Relaxed surfaces of Zn3Mn9O16 (P-4m2)

Miller indices refer to the conventional cell with roughly a = 5.7 Å, c = 9.3 Å. A slab's termination, or an adsorbate's site, needn't be the most stable one. Unless it was free, the lattice is the bulk crystal's, which may come from another functional.

A (001) slab with H added as an adsorbate (1 H, 18 Mn, 32 O and 6 Zn atoms, net moment 9 μB), relaxed in r2SCAN+U with the first 15 atoms held:
57
Lattice="8.0758 0 0 0 8.1457 0 0 0 23.6033" pbc="T T F"
Mn 7.34 4.804 6.716
O 6.964 2.861 6.999
O 5.114 4.925 7.022
O 1.197 5.212 7
O 7.223 7.072 7.019
O 0.908 0.847 7.085
Mn 7.087 0.916 7.127
Mn 5.053 2.963 7.143
O 3.19 3.168 7.093
Mn 3.135 5.061 7.12
Mn 1.101 7.132 7.131
O 5.218 1.092 7.234
O 2.971 6.946 7.22
Zn 2.044 2.009 8.14
Zn 5.907 6.268 8.296
O 7.205 4.944 9.152
Mn 3.023 7.146 9.343
Mn 5.041 1.033 9.409
O 6.982 1.093 9.376
O 5.174 2.966 9.375
Mn 7.088 3.023 9.401
O 0.934 3.132 9.396
Mn 1.046 5.068 9.359
O 2.966 5.198 9.378
O 1.112 7.004 9.372
O 3.116 0.922 9.479
O 4.92 7.243 9.557
Zn 0.033 0 10.569
Zn 4.071 4.078 10.563
O 0.9 4.959 11.538
Mn 1.018 3.032 11.637
O 4.97 0.926 11.692
O 2.943 2.989 11.749
O 7.165 3.138 11.653
O 7.014 7.004 11.736
O 1.126 1.127 11.771
Mn 3.057 1.051 11.758
Mn 7.074 5.068 11.764
O 5.168 5.206 11.751
Mn 5.092 7.146 11.761
O 3.178 7.273 11.99
Zn 1.888 5.917 12.839
Zn 6.066 1.985 12.975
O 1.163 3.233 13.945
O 7.097 5.195 13.918
Mn 0.942 1.104 14.016
Mn 3.133 3.209 14.008
O 4.993 3.199 14.044
Mn 5.2 5.063 13.995
Mn 7.212 7.112 14.035
O 7.087 0.82 14.099
O 2.987 1.303 14.079
O 3.261 5.128 14.096
O 5.268 6.961 14.102
O 1.106 7.143 14.136
H 0.532 3.929 14.219
Mn 3.323 7.494 14.36

A (001) slab with H added as an adsorbate (1 H, 18 Mn, 32 O and 6 Zn atoms, net moment 9 μB), relaxed in r2SCAN+U with the first 15 atoms held:
57
Lattice="8.0758 0 0 0 8.1457 0 0 0 23.6033" pbc="T T F"
Mn 7.34 4.804 6.716
O 6.964 2.861 6.999
O 5.114 4.925 7.022
O 1.197 5.212 7
O 7.223 7.072 7.019
O 0.908 0.847 7.085
Mn 7.087 0.916 7.127
Mn 5.053 2.963 7.143
O 3.19 3.168 7.093
Mn 3.135 5.061 7.12
Mn 1.101 7.132 7.131
O 5.218 1.092 7.234
O 2.971 6.946 7.22
Zn 2.044 2.009 8.14
Zn 5.907 6.268 8.296
O 7.196 4.952 9.2
Mn 3.028 7.14 9.343
Mn 5.042 1.03 9.41
O 6.983 1.09 9.368
O 5.173 2.963 9.378
Mn 7.089 3.018 9.402
O 0.93 3.135 9.388
Mn 1.052 5.06 9.362
O 2.973 5.193 9.374
O 1.115 6.996 9.367
O 3.117 0.916 9.473
O 4.925 7.242 9.562
Zn 0.034 0.002 10.553
Zn 4.067 4.075 10.573
O 0.882 4.98 11.53
O 4.962 0.936 11.692
O 1.124 1.126 11.741
Mn 3.046 1.058 11.725
Mn 0.998 3.049 11.701
O 2.929 2.987 11.741
O 7.143 3.163 11.654
Mn 7.054 5.089 11.682
O 7.012 7.019 11.735
O 5.162 5.208 11.774
Mn 5.084 7.156 11.79
O 3.165 7.282 11.983
Zn 1.834 5.967 12.828
Zn 6.006 2.048 12.978
O 1.11 3.062 13.9
O 7.281 5.259 13.947
O 7.205 0.943 14.032
Mn 0.993 1.166 13.985
Mn 3.011 3.194 14.021
Mn 5.138 5.008 14.019
Mn 7.233 7.232 14.015
O 2.883 1.241 14.099
O 4.867 3.078 14.113
O 3.034 5.17 14.127
O 5.336 7.064 14.07
O 1.072 7.366 14.097
H 7.972 4.629 14.233
Mn 3.384 7.43 14.351

A (001) slab with H added as an adsorbate (1 H, 18 Mn, 32 O and 6 Zn atoms, net moment 9 μB), relaxed in r2SCAN+U with the first 15 atoms held:
57
Lattice="8.0758 0 0 0 8.1457 0 0 0 23.6033" pbc="T T F"
Mn 7.34 4.804 6.716
O 6.964 2.861 6.999
O 5.114 4.925 7.022
O 1.197 5.212 7
O 7.223 7.072 7.019
O 0.908 0.847 7.085
Mn 7.087 0.916 7.127
Mn 5.053 2.963 7.143
O 3.19 3.168 7.093
Mn 3.135 5.061 7.12
Mn 1.101 7.132 7.131
O 5.218 1.092 7.234
O 2.971 6.946 7.22
Zn 2.044 2.009 8.14
Zn 5.907 6.268 8.296
O 7.196 4.957 9.218
Mn 5.037 1.03 9.384
O 6.981 1.094 9.37
O 5.168 2.969 9.375
Mn 7.083 3.024 9.391
O 0.932 3.138 9.411
Mn 1.044 5.069 9.423
O 2.957 5.181 9.383
O 1.104 6.992 9.374
Mn 3.015 7.13 9.379
O 3.112 0.924 9.454
O 4.917 7.239 9.544
Zn 4.047 4.08 10.582
Zn 0.031 8.124 10.563
O 4.96 0.952 11.632
O 7.15 3.156 11.623
Mn 3.044 1.044 11.67
Mn 1.011 3.036 11.654
O 0.874 4.938 11.686
Mn 7.06 5.089 11.725
O 6.979 7.028 11.738
Mn 5.061 7.151 11.746
O 1.104 1.117 11.754
O 2.952 2.97 11.794
O 5.148 5.166 11.803
O 3.176 7.296 11.814
Zn 6.141 1.953 12.768
Zn 1.014 5.086 13.838
Mn 0.93 1.055 13.997
O 1.113 2.986 13.973
Mn 2.976 3.012 14.021
Mn 5.099 5.03 13.979
O 7.166 5.309 13.979
Mn 3.056 7.135 13.956
O 5.133 7.075 13.993
Mn 7.054 7.206 14.015
O 7.126 0.957 14.078
O 2.838 1.101 14.06
O 4.966 2.932 14.181
O 2.959 4.952 14.221
O 0.927 7.284 14.218
H 5.288 2.428 14.939

A (001) slab with H added as an adsorbate (1 H, 18 Mn, 32 O and 6 Zn atoms, net moment 11 μB), relaxed in r2SCAN+U with the first 15 atoms held:
57
Lattice="8.0758 0 0 0 8.1457 0 0 0 23.6033" pbc="T T F"
Mn 7.34 4.804 6.716
O 6.964 2.861 6.999
O 5.114 4.925 7.022
O 1.197 5.212 7
O 7.223 7.072 7.019
O 0.908 0.847 7.085
Mn 7.087 0.916 7.127
Mn 5.053 2.963 7.143
O 3.19 3.168 7.093
Mn 3.135 5.061 7.12
Mn 1.101 7.132 7.131
O 5.218 1.092 7.234
O 2.971 6.946 7.22
Zn 2.044 2.009 8.14
Zn 5.907 6.268 8.296
O 7.202 4.949 9.164
Mn 5.036 1.035 9.392
O 6.976 1.092 9.369
O 5.171 2.965 9.382
Mn 7.095 3.026 9.392
O 0.934 3.135 9.391
Mn 1.043 5.052 9.374
O 2.964 5.185 9.386
O 1.106 6.989 9.367
Mn 3.015 7.14 9.367
O 3.116 0.928 9.477
O 4.92 7.247 9.55
Zn 0.027 8.137 10.539
Zn 4.044 4.052 10.569
O 7.155 3.161 11.604
O 0.886 4.972 11.589
O 4.955 0.929 11.716
O 1.123 1.099 11.737
O 6.983 7.022 11.73
Mn 5.06 7.146 11.729
Mn 3.037 1.04 11.75
Mn 1.006 3.036 11.765
O 2.954 2.978 11.82
Mn 7.062 5.082 11.777
O 5.14 5.193 11.784
O 3.143 7.253 11.82
Zn 6.177 1.978 12.83
Zn 1.895 6.01 12.797
O 0.979 2.912 13.866
O 6.985 5.263 13.912
Mn 0.976 1.077 13.994
Mn 5.145 5.162 13.976
Mn 7.159 7.16 14
O 7.173 0.908 14.072
Mn 2.937 3.198 14.06
O 5.219 7.043 14.093
O 1.032 7.255 14.095
O 2.881 1.114 14.187
O 5.136 3.177 14.154
O 3.222 5.281 14.163
Mn 3.26 7.374 14.571
H 5.626 2.901 14.94

A (001) slab with H added as an adsorbate (1 H, 18 Mn, 32 O and 6 Zn atoms, net moment 11 μB), relaxed in r2SCAN+U with the first 15 atoms held:
57
Lattice="8.0758 0 0 0 8.1457 0 0 0 23.6033" pbc="T T F"
Mn 7.34 4.804 6.716
O 6.964 2.861 6.999
O 5.114 4.925 7.022
O 1.197 5.212 7
O 7.223 7.072 7.019
O 0.908 0.847 7.085
Mn 7.087 0.916 7.127
Mn 5.053 2.963 7.143
O 3.19 3.168 7.093
Mn 3.135 5.061 7.12
Mn 1.101 7.132 7.131
O 5.218 1.092 7.234
O 2.971 6.946 7.22
Zn 2.044 2.009 8.14
Zn 5.907 6.268 8.296
O 7.207 4.945 9.138
Mn 5.046 1.027 9.394
O 6.985 1.086 9.374
O 5.178 2.957 9.377
Mn 7.097 3.025 9.39
O 0.938 3.135 9.403
Mn 1.039 5.06 9.373
O 2.96 5.189 9.375
O 1.105 6.995 9.381
Mn 3.023 7.135 9.366
O 3.12 0.921 9.472
O 4.93 7.246 9.56
Zn 4.06 4.073 10.548
Zn 0.008 8.123 10.564
O 7.166 3.151 11.596
O 0.884 4.976 11.595
O 4.963 0.925 11.72
Mn 3.043 1.03 11.694
Mn 1.011 3.044 11.714
O 2.946 2.963 11.74
O 5.147 5.209 11.74
O 1.111 1.103 11.773
Mn 7.058 5.079 11.811
O 7.006 7.037 11.82
Mn 5.075 7.143 11.792
O 3.148 7.253 11.827
Zn 5.999 2.163 12.83
Zn 1.928 5.981 12.809
O 1.176 2.958 13.897
O 6.944 5.069 13.886
Mn 1.092 1.117 13.96
Mn 3.057 3.146 13.994
Mn 5.115 5.045 14.011
O 2.961 1.206 14.112
O 4.949 3.165 14.083
O 3.15 5.096 14.097
Mn 7.216 7.052 14.063
O 7.184 1.107 14.152
O 5.137 6.964 14.164
O 1.204 7.334 14.159
Mn 3.274 7.387 14.564
H 6.917 1.601 14.939

A (001) slab with H added as an adsorbate (1 H, 18 Mn, 32 O and 6 Zn atoms, net moment 9 μB), relaxed in r2SCAN+U with the first 15 atoms held:
57
Lattice="8.0758 0 0 0 8.1457 0 0 0 23.6033" pbc="T T F"
Mn 7.34 4.804 6.716
O 6.964 2.861 6.999
O 5.114 4.925 7.022
O 1.197 5.212 7
O 7.223 7.072 7.019
O 0.908 0.847 7.085
Mn 7.087 0.916 7.127
Mn 5.053 2.963 7.143
O 3.19 3.168 7.093
Mn 3.135 5.061 7.12
Mn 1.101 7.132 7.131
O 5.218 1.092 7.234
O 2.971 6.946 7.22
Zn 2.044 2.009 8.14
Zn 5.907 6.268 8.296
O 7.193 4.96 9.242
Mn 5.036 1.032 9.382
O 6.985 1.089 9.37
O 5.175 2.967 9.375
Mn 7.09 3.018 9.391
O 0.935 3.141 9.409
Mn 1.046 5.07 9.424
O 2.956 5.189 9.373
O 1.1 6.996 9.382
Mn 3.011 7.137 9.38
O 3.111 0.924 9.458
O 4.92 7.244 9.542
Zn 4.043 4.085 10.564
Zn 0.036 8.139 10.575
O 4.982 0.936 11.639
O 7.166 3.151 11.619
Mn 3.052 1.046 11.704
Mn 1.024 3.045 11.682
O 0.874 4.952 11.684
Mn 7.063 5.087 11.671
Mn 5.068 7.152 11.723
O 1.093 1.121 11.795
O 2.958 2.968 11.755
O 5.155 5.191 11.755
O 6.994 7.036 11.779
O 3.185 7.295 11.82
Zn 5.981 2.126 12.769
Zn 1.048 5.082 13.822
O 7.029 5.202 13.948
Mn 0.98 1.072 13.979
O 3.01 1.106 14.012
Mn 3.12 3.035 14.023
O 1.235 3.143 13.99
Mn 5.102 5.004 13.991
O 5.146 6.923 14.05
Mn 7.054 7.075 14.007
Mn 3.047 7.167 13.962
O 5.016 3.124 14.092
O 6.959 0.922 14.165
O 3.191 5 14.213
O 0.904 7.053 14.22
H 6.46 1.237 14.93

A (001) slab with H added as an adsorbate (1 H, 18 Mn, 32 O and 6 Zn atoms, net moment 11 μB), relaxed in r2SCAN+U with the first 15 atoms held:
57
Lattice="8.0758 0 0 0 8.1457 0 0 0 23.6033" pbc="T T F"
Mn 7.34 4.804 6.716
O 6.964 2.861 6.999
O 5.114 4.925 7.022
O 1.197 5.212 7
O 7.223 7.072 7.019
O 0.908 0.847 7.085
Mn 7.087 0.916 7.127
Mn 5.053 2.963 7.143
O 3.19 3.168 7.093
Mn 3.135 5.061 7.12
Mn 1.101 7.132 7.131
O 5.218 1.092 7.234
O 2.971 6.946 7.22
Zn 2.044 2.009 8.14
Zn 5.907 6.268 8.296
O 7.203 4.947 9.165
Mn 5.035 1.034 9.4
O 6.978 1.093 9.371
O 5.168 2.963 9.38
Mn 7.084 3.022 9.397
O 0.933 3.132 9.402
Mn 1.044 5.063 9.365
O 2.961 5.186 9.382
O 1.107 6.995 9.371
Mn 3.019 7.143 9.37
O 3.114 0.931 9.478
O 4.923 7.253 9.547
Zn 4.051 4.057 10.574
Zn 0.018 8.137 10.551
Mn 1.011 3.022 11.646
O 7.165 3.14 11.618
O 0.901 4.953 11.587
O 4.963 0.925 11.732
O 5.154 5.202 11.743
O 7.004 7.001 11.73
Mn 5.079 7.142 11.745
Mn 3.051 1.031 11.754
O 1.119 1.105 11.757
O 2.929 2.973 11.793
Mn 7.064 5.064 11.756
O 3.155 7.249 11.805
Zn 1.953 5.977 12.787
Zn 6.072 2.046 12.96
O 7.061 5.188 13.91
O 7.185 0.858 14.029
Mn 0.945 1.005 13.966
O 0.972 2.97 13.972
Mn 3.091 3.183 14.035
Mn 5.172 5.069 13.998
Mn 7.174 7.1 13.985
O 2.825 1.105 14.11
O 5.077 3.235 14.072
O 5.259 6.994 14.075
O 1.038 7.243 14.071
H 0.233 3.553 14.228
O 3.225 5.305 14.171
Mn 3.335 7.385 14.532

A (001) slab with H added as an adsorbate (1 H, 18 Mn, 32 O and 6 Zn atoms, net moment 11 μB), relaxed in r2SCAN+U with the first 15 atoms held:
57
Lattice="8.0758 0 0 0 8.1457 0 0 0 23.6033" pbc="T T F"
Mn 7.34 4.804 6.716
O 6.964 2.861 6.999
O 5.114 4.925 7.022
O 1.197 5.212 7
O 7.223 7.072 7.019
O 0.908 0.847 7.085
Mn 7.087 0.916 7.127
Mn 5.053 2.963 7.143
O 3.19 3.168 7.093
Mn 3.135 5.061 7.12
Mn 1.101 7.132 7.131
O 5.218 1.092 7.234
O 2.971 6.946 7.22
Zn 2.044 2.009 8.14
Zn 5.907 6.268 8.296
O 7.193 4.953 9.206
Mn 5.042 1.026 9.399
O 6.982 1.084 9.371
O 5.175 2.958 9.375
Mn 7.091 3.015 9.397
O 0.93 3.138 9.389
Mn 1.046 5.061 9.369
O 2.963 5.188 9.372
O 1.105 6.994 9.376
Mn 3.022 7.139 9.368
O 3.122 0.925 9.465
O 4.928 7.245 9.559
Zn 4.055 4.063 10.554
Zn 0.015 8.134 10.567
O 7.15 3.16 11.616
O 0.881 4.983 11.58
O 4.963 0.926 11.73
Mn 3.043 1.043 11.706
O 1.123 1.113 11.739
Mn 0.998 3.04 11.701
O 2.926 2.974 11.735
Mn 7.049 5.081 11.679
O 5.148 5.201 11.75
O 7.002 7.005 11.782
Mn 5.068 7.151 11.784
O 3.148 7.261 11.811
Zn 1.894 6.035 12.79
Zn 6.069 2.05 12.96
O 1.097 3.031 13.897
Mn 0.996 1.137 13.994
Mn 2.994 3.156 13.977
O 4.9 3.178 14.029
Mn 5.042 5.012 13.968
O 7.01 5.051 13.959
Mn 7.203 7.188 14.04
O 7.238 1.029 14.065
O 2.911 1.241 14.089
O 3.141 5.098 14.056
O 5.138 6.898 14.107
H 7.598 4.311 14.207
O 1.234 7.327 14.168
Mn 3.294 7.457 14.523

A (001) slab (18 Mn, 32 O and 6 Zn atoms, net moment 10 μB), relaxed in r2SCAN+U with the first 15 atoms held:
56
Lattice="8.0758 0 0 0 8.1457 0 0 0 23.6033" pbc="T T F"
Mn 7.34 4.804 6.716
O 6.964 2.861 6.999
O 5.114 4.925 7.022
O 1.197 5.212 7
O 7.223 7.072 7.019
O 0.908 0.847 7.085
Mn 7.087 0.916 7.127
Mn 5.053 2.963 7.143
O 3.19 3.168 7.093
Mn 3.135 5.061 7.12
Mn 1.101 7.132 7.131
O 5.218 1.092 7.234
O 2.971 6.946 7.22
Zn 2.044 2.009 8.14
Zn 5.907 6.268 8.296
O 7.203 4.947 9.159
Mn 3.022 7.14 9.341
Mn 5.045 1.035 9.403
O 6.983 1.093 9.37
O 5.176 2.964 9.377
Mn 7.094 3.025 9.405
O 0.935 3.135 9.394
Mn 1.044 5.059 9.369
O 2.966 5.195 9.378
O 1.112 6.996 9.37
O 3.12 0.919 9.475
O 4.921 7.248 9.556
Zn 4.065 4.072 10.562
Zn 0.027 8.143 10.554
O 7.159 3.15 11.644
O 0.884 4.967 11.563
O 4.972 0.934 11.723
Mn 3.056 1.043 11.715
O 1.137 1.106 11.74
Mn 1.008 3.035 11.714
O 2.946 2.976 11.745
O 5.15 5.218 11.747
O 7.004 7.02 11.738
Mn 7.06 5.075 11.774
Mn 5.081 7.156 11.75
O 3.164 7.268 11.969
Zn 1.863 5.941 12.833
Zn 6.08 2.058 12.981
O 1.183 2.981 13.879
O 7.014 5.27 13.894
O 7.227 0.901 14.027
Mn 1.015 1.107 13.973
Mn 3.051 3.155 13.99
O 4.947 3.222 14.033
Mn 5.142 5.084 13.986
Mn 7.173 7.153 14
O 2.926 1.214 14.115
O 3.186 5.139 14.099
O 5.239 7.005 14.115
O 1.074 7.288 14.1
Mn 3.304 7.416 14.396
